Relaxed structures from a DFT study of the aqueous cleavage of the Si-O bond of Si(CH3)2(OH)-OSi(OH)3 (a cluster model of a low-k organosilicate) by F⁻; 3 further explicit waters

They can include metastable forms and fragments. Learned potentials proposed many of the starting structures.

The reactants' complex (2 C, 1 F, 16 H, 8 O and 2 Si atoms, charge -1, singlet), relaxed in B3LYP-D4 in a continuum of water:
29
pbc="F F F"
C -0.004 -1.108 2.843
Si 0.132 -1.347 1.011
C 0.19 -3.123 0.483
O 1.503 -0.542 0.527
O -1.167 -0.656 0.251
Si -2.068 0.689 0.048
O -1.52 1.901 0.993
O -2.132 1.051 -1.537
O -3.605 0.46 0.58
F 0.032 1.104 -2.843
O 1.21 3.14 -1.753
O 1.139 2.219 0.83
O 1.847 -0.575 -2.126
H -0.929 -1.57 3.225
H -0.025 -0.037 3.099
H 0.851 -1.57 3.365
H 0.303 -3.203 -0.611
H 1.039 -3.643 0.955
H -0.737 -3.646 0.77
H 1.691 -0.577 -0.453
H -0.538 2.079 0.973
H -1.272 1.054 -2.068
H -4.183 -0.118 0.061
H 0.776 2.372 -2.222
H 2.095 3.208 -2.139
H 1.39 1.27 0.758
H 1.237 2.573 -0.089
H 1.622 -1.446 -2.487
H 1.122 0.04 -2.443

The products' complex (2 C, 1 F, 16 H, 8 O and 2 Si atoms, charge -1, singlet), relaxed in B3LYP-D4 in a continuum of water:
29
pbc="F F F"
C -1.512 -1.807 -1.988
Si -0.543 -0.224 -1.886
C 0.424 0.135 -3.432
O 0.331 -0.103 -0.545
O -0.302 0.024 4.445
Si 0.397 0.059 2.963
O -0.731 -0.064 1.785
O 1.387 -1.244 2.96
O 1.216 1.471 2.814
F -1.701 0.974 -1.828
O 2.011 -1.902 0.408
O -2.266 2.081 0.799
O 1.502 2.135 0.211
H -2.143 -1.939 -1.094
H -2.162 -1.826 -2.879
H -0.825 -2.668 -2.049
H 1.207 -0.627 -3.576
H -0.226 0.129 -4.323
H 0.916 1.12 -3.368
H -0.764 0.82 4.747
H -0.359 -0.119 0.829
H 1.664 -1.567 2.061
H 1.351 1.798 1.883
H 1.38 -1.264 -0.046
H 1.702 -2.786 0.158
H -1.769 1.378 1.271
H -2.154 1.838 -0.137
H 1.057 1.312 -0.162
H 0.91 2.866 -0.019

A reactant or product on its own (2 C, 10 H, 5 O and 2 Si atoms, singlet), relaxed in B3LYP-D4 in a continuum of water:
19
pbc="F F F"
C -1.664 -0.91 -0.909
Si -0.619 0.606 -0.69
C -1.565 2.16 -0.373
O 0.305 0.89 -2.043
O 0.395 0.354 0.603
Si 1.507 -0.629 1.241
O 2.717 0.199 1.962
O 0.925 -1.511 2.49
O 2.026 -1.56 -0.007
H -2.238 -1.118 0.008
H -1.037 -1.79 -1.127
H -2.376 -0.781 -1.74
H -0.884 3.019 -0.255
H -2.253 2.375 -1.207
H -2.163 2.066 0.548
H 0.799 0.147 -2.421
H 3.251 0.804 1.426
H 0.165 -2.091 2.334
H 2.707 -2.229 0.16
